Relaxed structures from a DFT study of an ordered monolayer of the silanetriol C11H26O4Si (O-H* + R-Si(OH)3 → O-Si(OH)2R* + H2O, R = 11-hydroxyundecyl) on α-cristobalite SiO2(101) with 4.9 single silanols per nm²

They can include metastable forms, forms that only their symmetry keeps from distorting, and reference structures, such as a clean host or a free molecule. Many lattices were held, and may come from another functional. Learned potentials proposed many of the starting structures, and made any amorphous part.

A slab (22 C, 52 H, 22 O and 10 Si atoms), relaxed in rev-vdW-DF2 with the first 10 atoms held:
106
Lattice="3.7273 -3.173 0 5.4021 6.3459 0 0 0 48" pbc="T T F"
H 7.08 2.814 1
H 1.73 0.184 1.474
O 5.86 1.102 2.332
Si 6.589 2.542 2.355
Si 2.254 0.294 2.843
O 5.539 3.691 2.774
O 3.727 -0.357 2.898
Si 5.232 0.017 3.345
O 2.383 1.84 3.29
O 7.806 2.577 3.414
O 1.29 -0.493 3.895
Si 5.381 4.894 3.861
O 5.236 0.596 4.865
O 5.207 4.318 5.369
Si 4.813 0.571 6.432
O 3.804 1.815 6.698
O 7.418 3.891 6.813
Si 5.944 4.57 6.799
O 4.085 -0.813 6.852
O 0.717 -0.204 7.185
O 6.136 0.766 7.364
Si 3.448 -2.131 7.53
Si 3.635 2.977 7.832
O 5.004 3.869 7.933
O 3.274 -1.964 9.152
O 3.407 2.294 9.27
H 5.538 4.703 9.615
O 7.123 2.386 9.902
H 6.253 1.994 10.133
O 6.263 4.944 10.235
Si 7.565 3.919 10.317
H 4.289 0.053 10.389
H 1.575 0.272 10.575
O 5.192 0.277 10.69
Si 2.684 2.334 10.756
O 2.238 0.793 11.086
H 4.302 3.873 11.667
C 2.859 -2.281 12.038
H 3.675 -3.015 12.146
H 4.688 2.207 12.121
C 3.862 2.935 12.051
H 3.305 -1.282 12.187
H 6.655 2.86 12.882
C 7.184 3.804 13.108
H 6.416 4.598 13.067
H 6.071 0.618 13.361
C 3.258 3.172 13.445
H 2.169 1.299 13.666
H 3.971 3.764 14.05
C 2.923 1.894 14.216
H 3.829 1.258 14.276
C 7.737 3.705 14.533
H 8.529 2.93 14.557
H 2.826 -1.688 14.812
H 6.113 2.447 15.206
H 5.226 -0.357 15.553
C 2.423 2.208 15.623
C 6.65 3.352 15.553
H 5.894 4.163 15.576
H 1.38 0.346 16.031
H 3.169 2.851 16.134
C 2.152 0.987 16.5
H 3.07 0.371 16.569
H 7.943 2.316 16.943
C 7.166 3.107 16.971
H 7.669 4.019 17.348
H 5.572 1.769 17.567
H 4.51 -1.169 17.824
C 1.712 1.405 17.9
C 6.061 2.69 17.946
H 5.272 3.469 17.96
H 2.477 2.092 18.317
H 0.69 -0.406 18.548
C 1.492 0.27 18.9
H 2.412 -0.343 18.97
H 7.359 1.685 19.357
C 6.553 2.446 19.375
H 7.016 3.373 19.769
H 4.982 1.062 19.918
H 3.94 -1.754 20.209
C 1.155 0.84 20.275
C 5.447 1.982 20.325
H 4.642 2.744 20.351
H 1.94 1.58 20.531
H 5.568 5.545 21.322
H 1.938 -0.821 21.429
C 1.055 -0.152 21.436
H 6.755 0.967 21.717
C 5.929 1.706 21.753
H 4.359 0.283 22.19
H 6.363 2.63 22.184
C 4.817 1.172 22.66
H 1.883 1.315 22.745
H 4.015 1.929 22.748
H 3.847 -1.906 22.785
C 1.02 0.627 22.75
H 1.837 -1.011 23.923
C 1.118 -0.178 24.041
H 6.188 0.133 23.979
C 5.302 0.79 24.058
H 5.547 5.735 24.33
H 5.615 1.695 24.613
O 4.283 0.115 24.816
H 4.6 -0.807 25.021
O 1.549 0.668 25.128
H 2.539 0.602 25.152

A slab (22 C, 52 H, 22 O and 10 Si atoms), relaxed in rev-vdW-DF2 with the first 10 atoms held:
106
Lattice="3.7273 -3.173 0 5.4021 6.3459 0 0 0 48" pbc="T T F"
H 7.08 2.814 1
H 1.73 0.184 1.474
O 5.86 1.102 2.332
Si 6.589 2.542 2.355
Si 2.254 0.294 2.843
O 5.539 3.691 2.774
O 3.727 -0.357 2.898
Si 5.232 0.017 3.345
O 2.383 1.84 3.29
O 7.806 2.577 3.414
O 1.287 -0.49 3.897
Si 5.381 4.891 3.856
O 5.223 0.614 4.875
O 5.215 4.24 5.329
Si 4.923 0.216 6.429
O 4.388 -1.307 6.516
O 7.542 3.693 6.596
Si 6.03 4.262 6.737
O 3.781 1.18 7.089
O 6.297 0.358 7.301
Si 3.547 -2.395 7.383
O 0.694 -0.591 7.362
O 5.223 3.277 7.731
Si 3.761 2.597 7.895
O 3.25 -1.951 8.918
O 3.554 2.435 9.514
H 6.847 2.168 10.017
H 2.485 0.627 10.224
H 5.932 4.877 10.172
H 5.243 0.212 10.31
O 5.038 4.501 10.315
Si 4.01 -1.793 10.395
O 1.561 0.338 10.39
O 6.014 1.929 10.471
O 4.407 -0.217 10.602
Si 4.7 2.919 10.64
H 7.772 3.151 11.536
C 2.881 -2.258 11.792
H 2.106 -1.477 11.879
C 4.035 2.78 12.369
H 3.176 3.474 12.443
H 3.651 1.765 12.573
H 0.77 0.126 13.034
H 5.682 4.059 12.994
C 3.578 -2.442 13.153
H 4.628 -0.539 13.27
H 5.882 2.365 13.439
C 5.134 3.179 13.376
H 8.315 3.314 13.814
C 3.921 -1.139 13.874
H 3 -0.527 13.966
H 3.91 4.354 14.714
C 4.641 3.525 14.783
H 1.733 1.231 15.161
H 4.097 2.667 15.22
H 6.373 4.748 15.21
C 4.502 -1.394 15.261
H 5.405 0.556 15.552
C 5.796 3.939 15.701
H 3.823 -2.071 15.82
H 6.497 3.087 15.806
C 4.726 -0.133 16.091
H 3.764 0.405 16.204
H 4.672 5.269 16.984
C 5.363 4.409 17.09
H 2.536 2.2 17.354
H 1.697 -0.706 17.495
C 5.295 -0.447 17.471
H 4.784 3.609 17.588
H 6.19 1.482 17.915
H 4.62 -1.167 17.978
C 6.538 4.817 17.983
H 7.248 3.969 18.063
C 5.488 0.765 18.381
H 4.523 1.297 18.492
H 5.387 6.084 19.307
C 6.116 5.254 19.388
H 3.237 2.996 19.647
H 2.406 0.198 19.774
C 5.992 0.342 19.757
H 5.578 4.421 19.882
H 5.291 -0.419 20.156
H 2.626 -1.466 20.334
C 1.884 -0.646 20.267
H 6.944 2.148 20.523
C 6.129 1.452 20.8
H 5.197 2.052 20.824
H 0.68 0.553 21.607
C 1.47 -0.221 21.68
H 3.107 1.166 21.938
C 6.363 0.832 22.176
H 3.578 3.427 22.175
H 6.411 5.265 22.206
H 5.556 0.099 22.347
C 2.641 0.334 22.496
H 3.418 -0.445 22.607
H 5.586 2.569 23.225
C 6.348 1.781 23.371
H 7.325 2.277 23.509
H 1.348 1.495 23.795
C 2.238 0.843 23.88
H 1.96 -0.003 24.534
O 3.3 1.581 24.511
O 6.054 1.06 24.585
H 3.004 2.525 24.625
H 5.072 1.129 24.712

A slab (22 C, 52 H, 22 O and 10 Si atoms), relaxed in rev-vdW-DF2 with the first 10 atoms held:
106
Lattice="3.7273 -3.173 0 5.4021 6.3459 0 0 0 48" pbc="T T F"
H 7.08 2.814 1
H 1.73 0.184 1.474
O 5.86 1.102 2.332
Si 6.589 2.542 2.355
Si 2.254 0.294 2.843
O 5.539 3.691 2.774
O 3.727 -0.357 2.898
Si 5.232 0.017 3.345
O 2.383 1.84 3.29
O 7.806 2.577 3.414
O 1.287 -0.494 3.898
Si 5.379 4.89 3.86
O 5.244 0.628 4.864
O 5.19 4.257 5.34
Si 4.824 0.316 6.407
O 4.194 -1.174 6.495
O 7.435 3.689 6.709
Si 5.943 4.327 6.781
O 3.7 1.373 6.926
O 0.687 -0.482 7.306
Si 3.478 -2.321 7.387
O 6.127 0.447 7.383
O 5.056 3.461 7.815
Si 3.635 2.688 7.892
O 3.307 -1.879 8.959
O 3.355 2.312 9.457
H 2.017 -0.497 9.606
H 5.582 -0.028 10.059
O 4.49 5.258 10.055
H 7.244 2.215 10.245
Si 3.664 -2.849 10.297
O 1.531 -0.028 10.316
H 5.406 3.743 10.468
O 4.801 0.279 10.574
Si 4.323 1.824 10.747
O 5.664 2.81 10.709
H 2.202 -1.693 11.893
C 3.194 -2.17 11.963
H 2.425 1.37 12.128
H 3.897 -1.375 12.26
C 3.331 1.977 12.302
H 2.979 3.02 12.408
H 7.895 2.229 12.631
C 8.56 3.033 12.996
H 5.837 5.747 13.089
H 4.536 0.551 13.44
C 4.007 1.51 13.604
H 4.776 2.24 13.923
H 2.195 0.614 14.324
H 7.096 3.965 14.286
C 8.072 3.449 14.385
C 2.963 1.316 14.706
H 3.368 -2.163 14.832
H 7.24 1.506 14.82
H 2.435 2.275 14.879
C 7.916 2.239 15.307
H 5.167 4.899 15.406
H 4.102 -0.124 15.852
C 3.487 0.778 16.037
H 1.679 -0.312 16.476
H 4.157 1.52 16.513
H 6.405 3.088 16.602
C 7.374 2.558 16.699
C 2.34 0.419 16.984
H 6.515 0.601 17.012
H 1.718 1.319 17.159
H 8.058 3.26 17.216
C 7.182 1.303 17.55
H 4.426 3.953 17.652
H 3.419 -1.045 18.155
C 2.773 -0.162 18.328
H 6.361 5.05 18.64
H 5.644 2.108 18.842
H 3.396 0.575 18.871
C 6.608 1.57 18.941
C 1.584 -0.572 19.199
H 5.727 -0.389 19.172
H 0.941 0.313 19.375
H 7.283 2.248 19.498
C 6.391 0.288 19.743
H 3.629 2.927 19.845
H 2.615 -2.075 20.361
C 1.981 -1.185 20.541
H 5.526 4.094 20.806
H 4.837 1.064 21.03
H 2.612 -0.469 21.102
C 5.797 0.52 21.132
H 4.893 -1.445 21.319
C 6.184 4.76 21.4
H 5.586 5.661 21.637
H 6.464 1.181 21.715
C 5.561 -0.783 21.898
H 2.796 1.851 22.008
H 7.173 3.149 22.461
C 6.579 4.052 22.696
H 4.676 3.047 22.88
H 3.994 -0.024 23.178
C 4.955 -0.561 23.277
H 7.236 4.693 23.311
C 5.371 3.638 23.515
O 4.626 -1.788 23.949
H 5.617 0.074 23.897
H 4.825 4.529 23.877
H 1.724 0.894 24.124
O 5.824 2.832 24.623
H 5.129 2.827 25.305

A slab (11 C, 28 H, 19 O and 9 Si atoms), relaxed in rev-vdW-DF2 with the first 10 atoms held:
67
Lattice="3.7273 -3.173 0 5.4021 6.3459 0 0 0 48" pbc="T T F"
H 7.08 2.814 1
H 1.73 0.184 1.474
O 5.86 1.102 2.332
Si 6.589 2.542 2.355
Si 2.254 0.294 2.843
O 5.539 3.691 2.774
O 3.727 -0.357 2.898
Si 5.232 0.017 3.345
O 2.383 1.84 3.29
O 7.806 2.577 3.414
O 1.285 -0.495 3.896
Si 5.379 4.884 3.867
O 5.234 0.678 4.839
O 5.204 4.241 5.35
Si 4.756 0.443 6.375
O 4.059 -1.024 6.453
Si 5.903 4.406 6.816
O 3.685 1.571 6.852
O 7.379 3.721 6.86
O 0.712 -0.364 7.169
Si 3.479 -2.234 7.362
O 6.037 0.579 7.37
Si 3.546 2.83 7.892
O 4.93 3.696 7.907
O 3.549 -1.896 8.944
O 3.145 2.382 9.409
H 1.369 0.095 9.492
H 3.672 1.647 9.845
H 5.285 -0.06 10.158
Si 3.225 -1.041 10.329
O 1.739 -0.376 10.263
O 4.35 0.19 10.372
H 8.063 2.382 10.771
H 6.71 3.234 11.54
C 7.771 2.945 11.677
C 3.241 -2.14 11.813
H 4.281 -2.428 12.037
H 3.492 3.377 11.959
H 2.892 -1.529 12.668
H 5.936 1.132 12.752
C 6.99 0.805 12.86
C 7.902 2.029 12.895
H 5.23 4.875 12.983
H 2.69 1.276 13.195
H 7.691 2.616 13.811
H 5.156 -0.954 14.007
C 2.481 1.884 14.099
C 3.399 3.105 14.108
H 4.45 2.768 14.208
H 1.879 -0.781 14.384
H 3.182 3.714 15.007
C 1.714 -0.217 15.322
H 0.657 0.11 15.289
C 2.631 1.005 15.342
H 3.685 0.679 15.435
H 6.594 3.434 15.445
H 2.425 1.611 16.246
C 6.437 3.936 16.416
H 5.369 4.221 16.443
H 2.985 -1.471 16.538
C 1.92 -1.166 16.504
O 5.812 1.818 17.343
H 1.724 -0.627 17.451
H 7.762 2.594 17.471
C 6.708 2.932 17.52
H 6.11 1.081 17.905
H 6.55 3.4 18.514

A slab (11 C, 28 H, 19 O and 9 Si atoms), relaxed in rev-vdW-DF2 with the first 10 atoms held:
67
Lattice="3.7273 -3.173 0 5.4021 6.3459 0 0 0 48" pbc="T T F"
H 7.08 2.814 1
H 1.73 0.184 1.474
O 5.86 1.102 2.332
Si 6.589 2.542 2.355
Si 2.254 0.294 2.843
O 5.539 3.691 2.774
O 3.727 -0.357 2.898
Si 5.232 0.017 3.345
O 2.383 1.84 3.29
O 7.806 2.577 3.414
O 1.286 -0.494 3.895
Si 5.38 4.886 3.868
O 5.229 0.667 4.841
O 5.211 4.259 5.359
Si 4.733 0.488 6.377
O 4.015 -0.955 6.54
O 3.683 1.66 6.795
Si 5.9 4.463 6.827
O 7.366 3.766 6.901
O 0.703 -0.307 7.168
Si 3.462 -2.198 7.433
O 6.015 0.644 7.372
Si 3.541 2.894 7.856
O 4.908 3.772 7.917
O 3.543 -1.931 9.041
O 3.165 2.409 9.355
H 2.964 -1.239 9.482
H 5.277 0.253 9.822
H 1.296 0.385 9.881
O 2.187 0.082 10.19
O 4.771 0.6 10.582
Si 3.293 1.278 10.567
H 3.773 4.035 11.76
H 5.811 2.584 11.921
C 2.999 2.045 12.222
H 5.654 -0.879 12.287
C 3.854 3.281 12.564
H 6.155 4.953 12.648
C 5.323 2.959 12.839
H 3.182 1.253 12.972
H 8.108 3.423 12.974
C 6.107 4.143 13.402
H 3.427 3.759 13.465
H 5.369 2.121 13.564
H 2.958 -0.589 13.806
C 7.522 3.773 13.845
H 1.107 0.939 14.246
H 5.563 4.562 14.269
C 2.855 -1.422 14.528
H 7.472 2.914 14.542
H 5.022 0.21 14.864
C 4.237 -1.791 15.063
H 3.244 1.839 15.248
H 2.23 -1.03 15.352
C 4.984 -0.586 15.635
H 4.139 -2.579 15.834
H 7.102 1.145 15.818
H 5.387 2.843 16.008
C 2.683 2.283 16.091
H 4.41 -0.161 16.48
C 3.423 3.527 16.589
H 2.664 1.513 16.885
C 4.882 3.261 16.9
O 5.497 4.507 17.282
H 6.657 0.759 17.49
H 6.435 4.335 17.483
H 4.973 2.519 17.718

A slab (11 C, 28 H, 19 O and 9 Si atoms), relaxed in rev-vdW-DF2 with the first 10 atoms held:
67
Lattice="3.7273 -3.173 0 5.4021 6.3459 0 0 0 48" pbc="T T F"
H 7.08 2.814 1
H 1.73 0.184 1.474
O 5.86 1.102 2.332
Si 6.589 2.542 2.355
Si 2.254 0.294 2.843
O 5.539 3.691 2.774
O 3.727 -0.357 2.898
Si 5.232 0.017 3.345
O 2.383 1.84 3.29
O 7.806 2.577 3.414
O 1.291 -0.502 3.899
Si 5.377 4.89 3.871
O 5.268 0.632 4.854
O 5.145 4.321 5.377
O 4.039 -1.202 6.321
Si 4.725 0.28 6.344
O 3.611 1.383 6.777
O 7.263 3.729 6.875
Si 5.772 4.378 6.88
Si 3.359 -2.236 7.383
O 0.511 -0.434 7.448
O 5.941 0.345 7.423
Si 3.484 2.592 7.869
O 4.823 3.521 7.872
O 3.34 -1.591 8.902
H 2.779 -0.8 9.032
O 3.26 1.95 9.334
H 6.752 1.665 10.196
H 4.49 -1.193 10.347
H 5.526 4.002 10.456
Si 2.925 2.53 10.875
O 4.993 -0.652 10.996
H 5.138 5.652 10.955
C 7.173 1.13 11.073
C 4.955 4.588 11.203
H 4.086 0.687 11.615
O 3.63 1.514 11.927
H 6.635 1.55 11.944
H 7.576 4.199 11.925
H 1.671 -0.537 12.462
C 5.523 4.315 12.598
C 6.989 4.73 12.703
H 5.403 3.245 12.849
H 4.229 -1.737 13.255
H 4.929 4.872 13.347
H 3.614 -0.22 13.903
C 2.234 -1.862 14.069
C 3.658 -1.308 14.1
H 7.637 3.402 14.3
H 2.603 1.979 14.357
H 7.027 4.952 14.864
H 5.673 0.237 15.158
C 2.1 2.319 15.282
H 4.838 2.54 15.345
C 4.46 -1.538 15.381
H 0.865 0.551 15.557
H 4.179 3.915 16.248
H 3.901 -1.151 16.256
C 4.364 2.825 16.303
C 3.038 2.076 16.463
H 3.231 0.991 16.557
O 6.543 3.3 17.18
H 2.544 2.383 17.406
C 5.343 2.544 17.428
H 5.569 1.46 17.469
H 7.223 3.041 17.828
H 4.898 2.833 18.403
